Relaxed structures from a DFT study of B on C's site at the threading edge (a-type) dislocation in SiC (P63mc)

They can include metastable forms and reference structures, such as a clean host or a free molecule. Learned potentials proposed many of the starting structures, and made any amorphous part.

The defect in the dipole's cell (BC239Si240, net moment 1 μB), relaxed in r2SCAN:
480
Lattice="13.9724 -16.1839 0.0157 16.7774 16.1839 -0.0009 0 0 10.0766" pbc="T T T"
Si 8.992 -8.578 0.01
Si 7.484 -5.977 0.008
Si 3.01 -3.272 0.007
Si 8.902 -3.331 0.01
Si 11.85 -3.2 0.007
Si 9.945 -0.522 0.006
Si 4.049 2.112 0.009
Si 7.652 2.102 0.021
Si 25.455 2.305 0.011
Si 19.823 2.545 0.017
Si 22.552 2.51 0.026
Si 24.178 5.043 0.016
Si 18.192 5.109 0.012
Si 21.185 5.189 0.027
Si 16.625 7.723 0.003
Si 19.654 7.72 0.009
Si 22.727 7.679 0.01
Si 21.202 10.243 0.006
Si 18.175 10.34 0.003
Si 16.815 13.043 0
Si 4.806 -0.773 0.076
Si 7.111 -0.8 0.111
Si 19.131 -0.262 0.059
C 14.841 -13.966 1.899
C 10.416 -11.26 1.894
C 13.489 -11.278 1.898
C 16.627 -11.309 1.906
C 8.988 -8.608 1.889
C 12.031 -8.611 1.894
C 15.113 -8.589 1.898
C 18.235 -8.556 1.902
C 21.334 -8.529 1.904
C 7.482 -6.014 1.879
C 10.498 -5.969 1.889
C 13.525 -5.908 1.894
C 16.614 -5.843 1.894
C 19.763 -5.707 1.903
C 22.901 -5.743 1.896
C 5.957 -3.476 1.851
C 8.904 -3.365 1.886
C 3.024 -3.268 1.889
C 11.847 -3.227 1.896
C 14.878 -3.167 1.895
C 18.008 -3.054 1.896
C 24.631 -3.081 1.896
C 21.4 -2.915 1.873
C 7.289 -0.757 1.938
C 4.674 -0.683 1.926
C 1.838 -0.493 1.874
C 10.025 -0.543 1.884
C 12.954 -0.457 1.886
C 15.942 -0.395 1.884
C 26.559 -0.419 1.891
C 29.6 -0.446 1.894
C 23.527 -0.322 1.878
C 18.825 -0.129 1.863
C 4.107 2.099 1.895
C 7.51 2.062 1.903
C 10.781 2.217 1.892
C 28.504 2.246 1.895
C 13.886 2.296 1.884
C 25.476 2.294 1.895
C 16.85 2.402 1.871
C 22.529 2.414 1.913
C 19.774 2.509 1.895
C 5.821 4.822 1.89
C 8.981 4.892 1.898
C 12.109 4.976 1.89
C 15.166 5.035 1.884
C 24.171 4.999 1.89
C 18.178 5.081 1.887
C 21.182 5.12 1.891
C 22.721 7.639 1.885
C 10.473 7.678 1.888
C 13.57 7.696 1.886
C 16.622 7.705 1.886
C 19.655 7.684 1.885
C 21.201 10.211 1.878
C 18.181 10.325 1.885
C 12.063 10.385 1.883
C 15.145 10.371 1.885
C 16.822 13.029 1.886
C 13.774 13.058 1.884
Si 13.205 -14.862 2.526
Si 11.912 -12.165 2.527
Si 15.015 -12.182 2.522
Si 10.493 -9.499 2.528
Si 13.561 -9.496 2.526
Si 16.67 -9.488 2.523
Si 19.791 -9.5 2.521
Si 8.995 -6.868 2.526
Si 5.947 -6.826 2.527
Si 12.026 -6.841 2.525
Si 15.092 -6.785 2.523
Si 18.214 -6.7 2.52
Si 21.326 -6.663 2.522
Si 4.45 -4.254 2.517
Si 7.454 -4.297 2.518
Si 10.417 -4.215 2.523
Si 13.407 -4.12 2.523
Si 16.503 -4.033 2.521
Si 26.148 -4.012 2.526
Si 22.973 -3.914 2.522
Si 19.716 -3.818 2.528
Si 5.974 -1.775 2.511
Si 8.722 -1.618 2.521
Si 3.191 -1.506 2.533
Si 11.561 -1.438 2.52
Si 14.537 -1.376 2.516
Si 17.605 -1.267 2.518
Si 24.956 -1.309 2.521
Si 28.021 -1.35 2.525
Si 21.883 -1.128 2.468
Si 5.72 0.971 2.469
Si 9.292 1.181 2.504
Si 2.369 1.256 2.504
Si 12.446 1.319 2.512
Si 26.914 1.35 2.528
Si 15.48 1.384 2.515
Si 21.082 1.369 2.543
Si 23.912 1.439 2.534
Si 18.381 1.549 2.515
Si 4.211 3.918 2.498
Si 7.424 3.9 2.498
Si 10.599 4.021 2.508
Si 13.69 4.086 2.514
Si 25.636 4.063 2.528
Si 16.704 4.156 2.518
Si 19.705 4.241 2.535
Si 22.628 4.177 2.538
Si 8.931 6.73 2.511
Si 24.221 6.744 2.529
Si 12.04 6.779 2.514
Si 15.107 6.805 2.519
Si 18.14 6.823 2.526
Si 21.182 6.837 2.532
Si 19.667 9.409 2.525
Si 10.483 9.501 2.51
Si 13.593 9.48 2.515
Si 16.647 9.462 2.521
Si 15.265 12.142 2.517
Si 18.271 12.075 2.522
Si 17.07 14.804 2.514
B 20.783 -0.056 4.053
C 5.956 -1.863 4.329
C 13.236 -14.864 4.425
C 11.928 -12.172 4.422
C 15.03 -12.185 4.423
C 10.5 -9.509 4.419
C 13.569 -9.502 4.421
C 16.676 -9.489 4.425
C 19.793 -9.512 4.43
C 9 -6.877 4.409
C 12.025 -6.853 4.417
C 5.947 -6.826 4.406
C 15.09 -6.789 4.423
C 18.217 -6.703 4.427
C 21.328 -6.668 4.429
C 4.444 -4.279 4.389
C 7.456 -4.325 4.394
C 10.414 -4.241 4.406
C 13.386 -4.134 4.418
C 16.488 -4.033 4.425
C 26.165 -4.01 4.428
C 22.974 -3.907 4.435
C 19.728 -3.796 4.432
C 8.752 -1.695 4.402
C 3.234 -1.526 4.408
C 11.525 -1.463 4.415
C 14.5 -1.392 4.412
C 28.061 -1.354 4.421
C 17.567 -1.261 4.405
C 24.981 -1.296 4.413
C 21.873 -1.128 4.363
C 5.655 1.057 4.414
C 9.27 1.181 4.421
C 2.4 1.261 4.415
C 12.408 1.31 4.417
C 26.911 1.349 4.423
C 15.472 1.378 4.416
C 23.811 1.446 4.423
C 18.443 1.626 4.415
C 4.213 3.928 4.409
C 7.415 3.874 4.412
C 10.586 4.01 4.413
C 13.674 4.074 4.414
C 25.642 4.055 4.421
C 16.692 4.158 4.413
C 22.645 4.228 4.411
C 19.698 4.287 4.409
C 8.925 6.717 4.414
C 12.034 6.77 4.414
C 15.101 6.8 4.413
C 18.132 6.828 4.411
C 24.229 6.751 4.415
C 21.18 6.861 4.409
C 19.663 9.407 4.403
C 10.483 9.496 4.415
C 13.597 9.477 4.413
C 16.65 9.46 4.409
C 15.286 12.137 4.409
C 18.287 12.069 4.402
C 17.116 14.791 4.41
Si 18.916 -0.092 4.946
Si 14.865 -13.969 5.046
Si 10.427 -11.268 5.049
Si 13.503 -11.284 5.044
Si 16.633 -11.312 5.038
Si 8.995 -8.608 5.048
Si 12.036 -8.618 5.045
Si 15.116 -8.592 5.042
Si 18.236 -8.564 5.041
Si 21.334 -8.54 5.041
Si 7.481 -6.028 5.046
Si 10.495 -5.982 5.045
Si 13.517 -5.915 5.043
Si 16.608 -5.841 5.041
Si 19.76 -5.716 5.036
Si 22.907 -5.746 5.042
Si 5.954 -3.52 5.048
Si 8.896 -3.419 5.049
Si 3.048 -3.28 5.036
Si 11.82 -3.241 5.041
Si 14.847 -3.169 5.039
Si 24.653 -3.071 5.044
Si 17.981 -3.025 5.04
Si 21.416 -2.903 5.044
Si 4.791 -0.699 5.001
Si 12.905 -0.472 5.045
Si 15.915 -0.401 5.036
Si 26.599 -0.423 5.046
Si 23.521 -0.32 5.015
Si 7.504 2.021 5.037
Si 4.105 2.115 5.02
Si 10.765 2.21 5.036
Si 28.519 2.24 5.047
Si 13.875 2.281 5.039
Si 5.821 4.811 5.027
Si 8.974 4.869 5.024
Si 12.101 4.962 5.032
Si 15.157 5.026 5.04
Si 18.163 5.09 5.049
Si 21.18 5.154 5.047
Si 22.723 7.645 5.049
Si 10.472 7.667 5.029
Si 13.569 7.69 5.035
Si 16.618 7.705 5.04
Si 19.649 7.689 5.046
Si 21.198 10.202 5.043
Si 18.188 10.324 5.039
Si 12.072 10.384 5.032
Si 15.156 10.368 5.036
Si 16.853 13.023 5.036
Si 13.805 13.058 5.031
Si 7.267 -1.021 5.099
Si 9.962 -0.56 5.063
Si 1.914 -0.501 5.056
Si 29.655 -0.453 5.053
Si 25.442 2.297 5.055
Si 16.88 2.407 5.053
Si 22.412 2.523 5.091
Si 19.898 2.586 5.089
Si 24.186 5.015 5.054
C 14.858 -13.966 6.94
C 10.429 -11.252 6.935
C 13.497 -11.272 6.934
C 16.625 -11.304 6.934
C 9.001 -8.583 6.929
C 12.035 -8.6 6.932
C 15.113 -8.585 6.935
C 18.234 -8.569 6.939
C 21.335 -8.539 6.94
C 7.485 -5.998 6.92
C 10.493 -5.949 6.927
C 13.519 -5.899 6.932
C 16.613 -5.843 6.938
C 19.753 -5.728 6.936
C 22.884 -5.726 6.942
C 5.954 -3.497 6.909
C 3.042 -3.279 6.905
C 8.87 -3.349 6.915
C 11.813 -3.219 6.926
C 14.857 -3.164 6.93
C 17.998 -3.061 6.936
C 24.606 -3.061 6.94
C 21.318 -2.853 6.943
C 5.131 -0.782 6.876
C 6.771 -0.806 6.89
C 2.036 -0.507 6.938
C 9.804 -0.546 6.94
C 12.868 -0.465 6.931
C 29.679 -0.451 6.94
C 15.905 -0.411 6.921
C 26.601 -0.421 6.933
C 18.935 -0.298 6.859
C 23.546 -0.337 6.899
C 4.105 2.117 6.924
C 7.588 2.094 6.934
C 10.801 2.231 6.932
C 28.528 2.245 6.935
C 13.886 2.293 6.929
C 25.496 2.299 6.935
C 16.881 2.364 6.933
C 19.759 2.582 6.942
C 22.614 2.553 6.938
C 5.831 4.803 6.928
C 8.998 4.905 6.92
C 12.116 4.986 6.925
C 15.172 5.031 6.928
C 18.168 5.112 6.927
C 24.199 5.05 6.933
C 21.184 5.174 6.92
C 10.473 7.687 6.925
C 13.572 7.704 6.926
C 16.619 7.722 6.924
C 19.649 7.711 6.92
C 22.725 7.672 6.923
C 21.198 10.224 6.916
C 18.184 10.338 6.918
C 12.059 10.398 6.926
C 15.151 10.383 6.923
C 16.85 13.033 6.919
C 13.784 13.066 6.921
Si 4.58 -2.491 7.547
Si 19.497 -2.04 7.542
Si 17.31 0.584 7.545
Si 7.391 5.78 7.549
Si 13.348 -13.05 7.566
Si 16.518 -13.108 7.567
Si 11.983 -10.371 7.566
Si 15.078 -10.388 7.563
Si 18.227 -10.425 7.563
Si 8.957 -10.317 7.572
Si 7.489 -7.712 7.569
Si 10.518 -7.705 7.567
Si 13.563 -7.69 7.563
Si 16.659 -7.665 7.561
Si 19.777 -7.601 7.559
Si 22.88 -7.581 7.563
Si 5.957 -5.181 7.566
Si 8.962 -5.094 7.569
Si 11.965 -5.004 7.562
Si 15.021 -4.961 7.56
Si 18.132 -4.875 7.555
Si 24.494 -4.862 7.56
Si 21.313 -4.762 7.555
Si 7.342 -2.544 7.571
Si 10.246 -2.328 7.564
Si 13.255 -2.254 7.559
Si 16.325 -2.192 7.557
Si 26.261 -2.193 7.563
Si 23.079 -2.08 7.559
Si 3.757 0.343 7.565
Si 8.089 0.339 7.585
Si 0.56 0.446 7.558
Si 11.235 0.453 7.567
Si 14.298 0.511 7.561
Si 25.157 0.533 7.559
Si 28.209 0.477 7.568
Si 22.327 0.844 7.55
Si 20.103 0.883 7.555
Si 5.84 2.932 7.567
Si 9.13 3.095 7.555
Si 12.288 3.192 7.556
Si 27.059 3.167 7.567
Si 15.333 3.251 7.562
Si 24.117 3.322 7.582
Si 18.26 3.381 7.576
Si 21.192 3.488 7.606
Si 10.526 5.864 7.551
Si 13.622 5.916 7.556
Si 16.65 5.97 7.564
Si 19.661 5.996 7.571
Si 22.714 5.96 7.575
Si 21.19 8.513 7.566
Si 12.026 8.598 7.552
Si 15.103 8.611 7.557
Si 18.144 8.594 7.561
Si 19.729 11.161 7.559
Si 13.639 11.286 7.552
Si 16.707 11.264 7.556
Si 18.425 13.903 7.555
Si 15.384 13.96 7.552
C 7.49 -7.698 9.448
C 5.961 -5.151 9.437
C 4.522 -2.477 9.429
C 7.399 -2.502 9.437
C 3.567 0.371 9.434
C 8.284 0.379 9.441
C 11.341 0.476 9.448
C 14.385 0.531 9.45
C 17.436 0.607 9.429
C 22.04 0.838 9.44
C 20.406 0.873 9.441
C 15.37 3.271 9.445
C 18.306 3.38 9.449
C 16.665 5.973 9.45
C 19.666 6.009 9.448
C 22.717 5.971 9.45
C 21.195 8.522 9.446
C 18.142 8.6 9.449
C 19.716 11.166 9.448
C 13.623 11.292 9.448
C 16.691 11.273 9.45
C 18.375 13.914 9.446
C 15.337 13.967 9.447
C 14.436 -15.725 9.458
C 16.489 -13.099 9.47
C 13.312 -13.041 9.462
C 11.968 -10.364 9.459
C 15.066 -10.382 9.465
C 18.227 -10.427 9.47
C 8.943 -10.316 9.455
C 10.517 -7.698 9.455
C 13.563 -7.681 9.46
C 16.662 -7.661 9.463
C 19.776 -7.592 9.468
C 22.88 -7.576 9.467
C 8.978 -5.078 9.451
C 11.98 -4.989 9.458
C 15.037 -4.951 9.459
C 18.145 -4.87 9.46
C 24.482 -4.858 9.461
C 21.314 -4.766 9.461
C 10.296 -2.304 9.453
C 13.305 -2.239 9.457
C 16.379 -2.183 9.459
C 26.216 -2.188 9.462
C 19.567 -2.056 9.473
C 23.034 -2.085 9.462
C 25.04 0.545 9.451
C 28.13 0.486 9.458
C 5.843 2.891 9.464
C 9.161 3.113 9.463
C 12.325 3.21 9.454
C 27.024 3.177 9.456
C 24.081 3.313 9.46
C 21.2 3.521 9.458
C 7.391 5.783 9.457
C 10.536 5.876 9.455
C 13.635 5.928 9.451
C 12.025 8.605 9.45
C 15.103 8.617 9.45
Si 14.812 -13.961 10.085
Si 13.477 -11.266 10.084
Si 16.609 -11.3 10.085
Si 10.41 -11.244 10.086
Si 12.03 -8.592 10.084
Si 15.109 -8.578 10.081
Si 18.232 -8.565 10.079
Si 21.334 -8.533 10.081
Si 10.5 -5.941 10.084
Si 13.529 -5.886 10.08
Si 16.621 -5.833 10.076
Si 19.751 -5.73 10.077
Si 22.885 -5.73 10.073
Si 5.954 -3.435 10.066
Si 14.894 -3.145 10.08
Si 24.583 -3.054 10.076
Si 18.031 -3.046 10.075
Si 21.316 -2.902 10.053
Si 1.907 -0.496 10.068
Si 12.958 -0.446 10.079
Si 16.014 -0.385 10.078
Si 26.512 -0.41 10.081
Si 29.6 -0.442 10.085
Si 23.371 -0.297 10.079
Si 10.855 2.243 10.077
Si 13.94 2.305 10.074
Si 28.484 2.251 10.084
Si 16.934 2.369 10.069
Si 5.83 4.801 10.067
Si 9.013 4.917 10.074
Si 12.136 4.996 10.073
Si 15.192 5.04 10.076
Si 10.48 7.693 10.068
Si 13.577 7.711 10.073
Si 12.052 10.404 10.067
Si 15.141 10.388 10.074
Si 13.753 13.074 10.071

The defect in the dipole's cell (BC239Si240, charge +1), relaxed in r2SCAN:
480
Lattice="13.9724 -16.1839 0.0157 16.7774 16.1839 -0.0009 0 0 10.0766" pbc="T T T"
Si 8.994 -8.571 0.009
Si 7.486 -5.972 0.008
Si 3.009 -3.269 0.007
Si 8.904 -3.329 0.01
Si 11.852 -3.2 0.008
Si 9.95 -0.523 0.007
Si 4.047 2.11 0.009
Si 7.654 2.099 0.022
Si 22.547 2.52 0.033
Si 19.833 2.55 0.035
Si 18.191 5.116 0.01
Si 24.18 5.053 0.01
Si 21.185 5.202 0.024
Si 16.623 7.728 0.004
Si 19.652 7.729 0.01
Si 22.728 7.688 0.01
Si 21.202 10.249 0.005
Si 18.173 10.345 0.003
Si 4.807 -0.771 0.076
Si 7.113 -0.799 0.112
Si 19.161 -0.278 0.073
C 14.835 -13.967 1.898
C 10.415 -11.258 1.892
C 13.487 -11.279 1.897
C 16.625 -11.312 1.905
C 8.993 -8.599 1.887
C 12.032 -8.61 1.893
C 15.113 -8.591 1.898
C 18.234 -8.563 1.902
C 21.335 -8.538 1.903
C 7.484 -6.009 1.879
C 10.501 -5.965 1.888
C 13.528 -5.908 1.894
C 16.616 -5.848 1.894
C 22.901 -5.76 1.893
C 19.763 -5.721 1.902
C 5.958 -3.472 1.851
C 8.907 -3.363 1.885
C 3.022 -3.264 1.888
C 11.852 -3.226 1.896
C 14.885 -3.169 1.896
C 18.015 -3.063 1.897
C 24.622 -3.084 1.892
C 21.4 -2.95 1.86
C 7.294 -0.755 1.938
C 4.675 -0.681 1.925
C 1.834 -0.493 1.873
C 10.033 -0.544 1.886
C 12.97 -0.459 1.889
C 15.972 -0.397 1.889
C 26.536 -0.418 1.888
C 29.589 -0.446 1.893
C 23.469 -0.322 1.869
C 18.916 -0.168 1.916
C 4.104 2.099 1.895
C 7.511 2.061 1.903
C 10.787 2.213 1.894
C 28.498 2.245 1.892
C 13.895 2.293 1.887
C 25.468 2.294 1.888
C 16.865 2.392 1.871
C 19.771 2.546 1.93
C 22.54 2.455 1.937
C 5.82 4.817 1.891
C 8.983 4.887 1.899
C 12.112 4.971 1.891
C 15.168 5.032 1.886
C 24.181 5.018 1.886
C 18.167 5.099 1.885
C 21.181 5.138 1.891
C 22.723 7.649 1.884
C 10.474 7.671 1.888
C 13.569 7.695 1.887
C 16.617 7.713 1.886
C 19.652 7.693 1.886
C 21.2 10.217 1.878
C 18.178 10.331 1.885
C 12.06 10.383 1.882
C 15.141 10.375 1.884
C 16.818 13.032 1.885
C 13.767 13.059 1.882
Si 13.201 -14.861 2.524
Si 11.911 -12.164 2.525
Si 15.013 -12.184 2.522
Si 10.494 -9.495 2.526
Si 13.561 -9.496 2.525
Si 16.669 -9.493 2.523
Si 19.789 -9.508 2.521
Si 8.999 -6.86 2.526
Si 5.948 -6.815 2.526
Si 12.027 -6.84 2.525
Si 15.091 -6.789 2.523
Si 18.212 -6.712 2.52
Si 21.325 -6.679 2.522
Si 7.455 -4.292 2.517
Si 4.45 -4.247 2.517
Si 10.42 -4.212 2.523
Si 13.409 -4.121 2.523
Si 16.504 -4.042 2.522
Si 26.147 -4.015 2.525
Si 22.982 -3.949 2.522
Si 19.71 -3.846 2.528
Si 5.977 -1.771 2.511
Si 8.726 -1.617 2.522
Si 3.191 -1.502 2.533
Si 11.57 -1.439 2.521
Si 14.552 -1.379 2.519
Si 28.009 -1.35 2.524
Si 17.625 -1.285 2.529
Si 21.949 -1.263 2.515
Si 24.937 -1.313 2.517
Si 5.718 0.974 2.47
Si 9.294 1.178 2.505
Si 2.366 1.256 2.503
Si 12.45 1.316 2.514
Si 15.486 1.381 2.518
Si 23.912 1.441 2.528
Si 26.91 1.351 2.523
Si 18.392 1.544 2.523
Si 4.209 3.915 2.499
Si 7.424 3.896 2.498
Si 10.6 4.017 2.51
Si 13.691 4.084 2.517
Si 25.637 4.069 2.524
Si 16.705 4.157 2.52
Si 22.643 4.226 2.536
Si 19.689 4.286 2.537
Si 8.932 6.722 2.512
Si 12.041 6.774 2.515
Si 15.106 6.806 2.52
Si 18.133 6.84 2.526
Si 24.228 6.762 2.528
Si 21.182 6.857 2.532
Si 19.665 9.42 2.525
Si 10.486 9.489 2.51
Si 13.592 9.48 2.515
Si 16.643 9.47 2.521
Si 15.261 12.145 2.516
Si 18.269 12.081 2.521
Si 17.064 14.806 2.513
Si 21.105 1.61 2.761
B 20.7 -0.109 3.874
C 5.957 -1.859 4.328
C 21.829 -1.171 4.334
C 13.231 -14.864 4.423
C 11.926 -12.172 4.42
C 15.028 -12.186 4.422
C 10.499 -9.506 4.418
C 13.569 -9.502 4.421
C 16.675 -9.494 4.425
C 19.793 -9.518 4.43
C 9.002 -6.871 4.409
C 12.026 -6.853 4.416
C 5.947 -6.818 4.406
C 15.09 -6.792 4.423
C 18.215 -6.712 4.427
C 21.327 -6.679 4.429
C 4.443 -4.273 4.389
C 7.457 -4.321 4.393
C 10.417 -4.238 4.406
C 13.389 -4.135 4.418
C 16.491 -4.038 4.426
C 26.158 -4.01 4.426
C 22.967 -3.922 4.433
C 19.724 -3.815 4.43
C 8.754 -1.694 4.402
C 3.232 -1.522 4.407
C 11.53 -1.464 4.415
C 14.508 -1.394 4.414
C 28.047 -1.354 4.418
C 17.573 -1.268 4.411
C 24.952 -1.297 4.407
C 5.654 1.058 4.414
C 9.272 1.179 4.422
C 2.397 1.262 4.414
C 12.411 1.308 4.419
C 26.909 1.348 4.418
C 15.473 1.375 4.419
C 23.818 1.441 4.413
C 18.428 1.624 4.417
C 4.212 3.926 4.409
C 7.415 3.871 4.413
C 10.587 4.007 4.414
C 13.676 4.072 4.416
C 25.639 4.059 4.419
C 16.693 4.16 4.417
C 19.691 4.318 4.411
C 22.65 4.259 4.41
C 8.925 6.711 4.414
C 12.035 6.767 4.415
C 15.1 6.801 4.414
C 18.128 6.84 4.411
C 24.233 6.764 4.414
C 21.18 6.874 4.409
C 19.661 9.415 4.403
C 10.483 9.489 4.414
C 13.595 9.477 4.412
C 16.647 9.466 4.409
C 15.281 12.14 4.408
C 18.285 12.074 4.401
C 17.11 14.793 4.409
Si 18.914 -0.096 4.944
Si 14.864 -13.97 5.045
Si 10.431 -11.263 5.048
Si 13.503 -11.284 5.043
Si 16.632 -11.315 5.038
Si 9 -8.598 5.048
Si 12.037 -8.617 5.045
Si 15.116 -8.595 5.042
Si 18.235 -8.573 5.041
Si 21.333 -8.551 5.042
Si 7.483 -6.021 5.045
Si 10.498 -5.978 5.045
Si 13.518 -5.916 5.043
Si 16.608 -5.848 5.042
Si 22.905 -5.762 5.043
Si 19.757 -5.735 5.037
Si 5.954 -3.515 5.047
Si 8.898 -3.417 5.049
Si 3.047 -3.276 5.036
Si 11.822 -3.24 5.042
Si 14.849 -3.173 5.04
Si 24.644 -3.079 5.042
Si 17.981 -3.038 5.044
Si 21.397 -2.938 5.044
Si 4.791 -0.696 5.001
Si 12.908 -0.473 5.047
Si 15.917 -0.404 5.043
Si 26.588 -0.422 5.042
Si 23.494 -0.322 5.015
Si 7.504 2.019 5.039
Si 4.104 2.114 5.021
Si 10.765 2.208 5.038
Si 28.521 2.242 5.046
Si 13.873 2.28 5.043
Si 5.82 4.805 5.028
Si 8.974 4.864 5.025
Si 12.1 4.96 5.034
Si 15.153 5.028 5.042
Si 10.472 7.66 5.03
Si 13.566 7.69 5.036
Si 16.613 7.714 5.042
Si 19.646 7.701 5.047
Si 22.725 7.657 5.049
Si 21.198 10.209 5.043
Si 18.185 10.33 5.039
Si 12.069 10.38 5.031
Si 15.152 10.371 5.036
Si 16.85 13.026 5.035
Si 13.799 13.057 5.03
Si 7.269 -1.019 5.099
Si 9.964 -0.56 5.064
Si 1.911 -0.5 5.056
Si 29.649 -0.451 5.051
Si 25.456 2.302 5.054
Si 16.864 2.41 5.061
Si 19.831 2.627 5.069
Si 22.475 2.559 5.063
Si 24.197 5.037 5.056
Si 18.15 5.111 5.055
Si 21.18 5.176 5.055
C 14.855 -13.967 6.939
C 10.428 -11.251 6.933
C 13.495 -11.273 6.933
C 16.623 -11.308 6.933
C 9.002 -8.579 6.928
C 12.035 -8.599 6.931
C 15.113 -8.588 6.935
C 18.234 -8.576 6.939
C 21.335 -8.547 6.94
C 7.486 -5.994 6.919
C 10.494 -5.947 6.926
C 13.52 -5.9 6.932
C 16.614 -5.848 6.938
C 19.752 -5.739 6.935
C 22.883 -5.736 6.941
C 5.954 -3.495 6.908
C 3.04 -3.276 6.905
C 8.871 -3.347 6.915
C 11.816 -3.219 6.926
C 14.861 -3.166 6.931
C 18.003 -3.067 6.939
C 24.6 -3.065 6.936
C 21.314 -2.866 6.941
C 5.132 -0.781 6.876
C 6.772 -0.805 6.89
C 2.032 -0.507 6.937
C 9.809 -0.547 6.941
C 12.875 -0.467 6.933
C 29.673 -0.451 6.938
C 15.916 -0.414 6.928
C 26.591 -0.423 6.929
C 18.953 -0.304 6.85
C 23.53 -0.341 6.893
C 4.104 2.116 6.924
C 7.589 2.092 6.935
C 10.806 2.229 6.933
C 28.523 2.244 6.933
C 13.893 2.29 6.932
C 25.49 2.299 6.932
C 16.889 2.36 6.941
C 19.775 2.579 6.921
C 22.602 2.552 6.912
C 5.83 4.798 6.929
C 8.999 4.901 6.921
C 12.118 4.983 6.926
C 15.174 5.029 6.929
C 18.168 5.114 6.932
C 24.199 5.055 6.934
C 21.183 5.183 6.923
C 10.474 7.681 6.925
C 13.572 7.703 6.926
C 16.618 7.725 6.925
C 19.648 7.716 6.921
C 22.725 7.678 6.923
C 21.197 10.228 6.916
C 18.182 10.341 6.918
C 12.057 10.396 6.924
C 15.148 10.384 6.923
C 16.847 13.035 6.918
C 13.779 13.065 6.919
Si 4.58 -2.489 7.547
Si 19.504 -2.053 7.539
Si 7.391 5.772 7.55
Si 8.907 8.592 7.547
Si 13.346 -13.05 7.565
Si 16.517 -13.11 7.567
Si 11.984 -10.37 7.566
Si 15.078 -10.391 7.563
Si 18.227 -10.432 7.563
Si 8.96 -10.311 7.572
Si 7.491 -7.705 7.569
Si 10.52 -7.701 7.567
Si 13.564 -7.691 7.563
Si 16.66 -7.671 7.561
Si 19.776 -7.613 7.56
Si 5.958 -5.177 7.566
Si 8.964 -5.091 7.569
Si 11.968 -5.004 7.563
Si 15.022 -4.966 7.56
Si 18.133 -4.884 7.556
Si 24.491 -4.869 7.558
Si 21.311 -4.78 7.553
Si 7.343 -2.542 7.57
Si 10.248 -2.328 7.565
Si 13.257 -2.257 7.561
Si 16.328 -2.199 7.559
Si 26.256 -2.197 7.56
Si 23.071 -2.091 7.552
Si 3.756 0.343 7.565
Si 8.091 0.339 7.586
Si 0.557 0.446 7.558
Si 11.239 0.451 7.568
Si 14.303 0.509 7.565
Si 25.152 0.531 7.554
Si 28.204 0.477 7.565
Si 17.32 0.577 7.552
Si 22.325 0.846 7.55
Si 20.108 0.88 7.561
Si 5.84 2.928 7.567
Si 9.132 3.092 7.556
Si 12.29 3.19 7.559
Si 27.059 3.17 7.565
Si 15.334 3.251 7.567
Si 24.114 3.327 7.573
Si 18.265 3.383 7.575
Si 21.194 3.498 7.6
Si 10.526 5.859 7.552
Si 13.621 5.915 7.558
Si 16.646 5.974 7.567
Si 19.658 6.006 7.574
Si 22.716 5.971 7.576
Si 21.189 8.52 7.566
Si 12.025 8.594 7.552
Si 15.101 8.613 7.558
Si 18.142 8.6 7.562
Si 19.728 11.165 7.559
Si 13.636 11.284 7.551
Si 16.704 11.266 7.555
Si 18.423 13.905 7.555
Si 15.381 13.96 7.551
C 7.491 -7.694 9.447
C 5.962 -5.149 9.437
C 4.522 -2.476 9.429
C 7.4 -2.501 9.436
C 3.565 0.37 9.433
C 8.289 0.377 9.442
C 11.349 0.474 9.45
C 25.029 0.542 9.447
C 17.459 0.596 9.448
C 22.043 0.85 9.442
C 15.378 3.268 9.449
C 19.665 6.015 9.45
C 22.717 5.978 9.449
C 21.194 8.527 9.447
C 15.101 8.618 9.45
C 18.14 8.604 9.449
C 19.715 11.168 9.447
C 13.619 11.292 9.447
C 16.688 11.274 9.449
C 18.373 13.915 9.445
C 15.332 13.967 9.445
C 14.43 -15.726 9.457
C 16.485 -13.102 9.47
C 13.307 -13.042 9.461
C 11.967 -10.364 9.458
C 15.065 -10.385 9.465
C 18.226 -10.432 9.47
C 8.944 -10.312 9.453
C 10.519 -7.696 9.454
C 13.564 -7.682 9.46
C 16.663 -7.666 9.463
C 19.776 -7.601 9.467
C 22.88 -7.585 9.466
C 8.98 -5.076 9.451
C 11.983 -4.988 9.458
C 15.04 -4.953 9.459
C 18.147 -4.877 9.46
C 24.479 -4.862 9.459
C 21.314 -4.78 9.457
C 10.299 -2.304 9.453
C 13.31 -2.241 9.457
C 16.385 -2.188 9.461
C 26.209 -2.19 9.459
C 19.576 -2.064 9.473
C 23.028 -2.09 9.454
C 14.397 0.527 9.454
C 28.121 0.485 9.456
C 20.411 0.879 9.453
C 5.843 2.887 9.465
C 9.165 3.109 9.464
C 12.332 3.206 9.456
C 27.019 3.178 9.453
C 24.073 3.315 9.457
C 18.318 3.377 9.454
C 21.199 3.528 9.458
C 7.392 5.776 9.457
C 10.539 5.871 9.456
C 13.637 5.926 9.452
C 16.664 5.975 9.451
C 12.024 8.602 9.45
Si 21.318 -2.923 10.039
Si 14.809 -13.963 10.084
Si 13.476 -11.267 10.083
Si 16.607 -11.304 10.085
Si 10.411 -11.241 10.084
Si 12.03 -8.591 10.083
Si 15.108 -8.582 10.081
Si 18.231 -8.573 10.079
Si 21.334 -8.543 10.081
Si 10.502 -5.938 10.083
Si 13.53 -5.888 10.08
Si 16.621 -5.84 10.076
Si 19.75 -5.744 10.075
Si 22.886 -5.743 10.068
Si 5.955 -3.431 10.066
Si 14.896 -3.15 10.08
Si 18.033 -3.056 10.074
Si 24.581 -3.061 10.069
Si 1.904 -0.496 10.067
Si 12.965 -0.449 10.081
Si 16.023 -0.393 10.08
Si 26.505 -0.412 10.074
Si 29.596 -0.443 10.083
Si 23.36 -0.302 10.064
Si 10.859 2.24 10.079
Si 13.945 2.303 10.077
Si 25.452 2.306 10.079
Si 28.481 2.252 10.081
Si 16.941 2.366 10.07
Si 5.83 4.795 10.068
Si 9.015 4.912 10.075
Si 12.138 4.992 10.075
Si 15.193 5.04 10.078
Si 10.481 7.686 10.068
Si 13.577 7.71 10.073
Si 12.051 10.4 10.065
Si 15.139 10.39 10.073
Si 16.813 13.045 10.075
Si 13.751 13.073 10.068
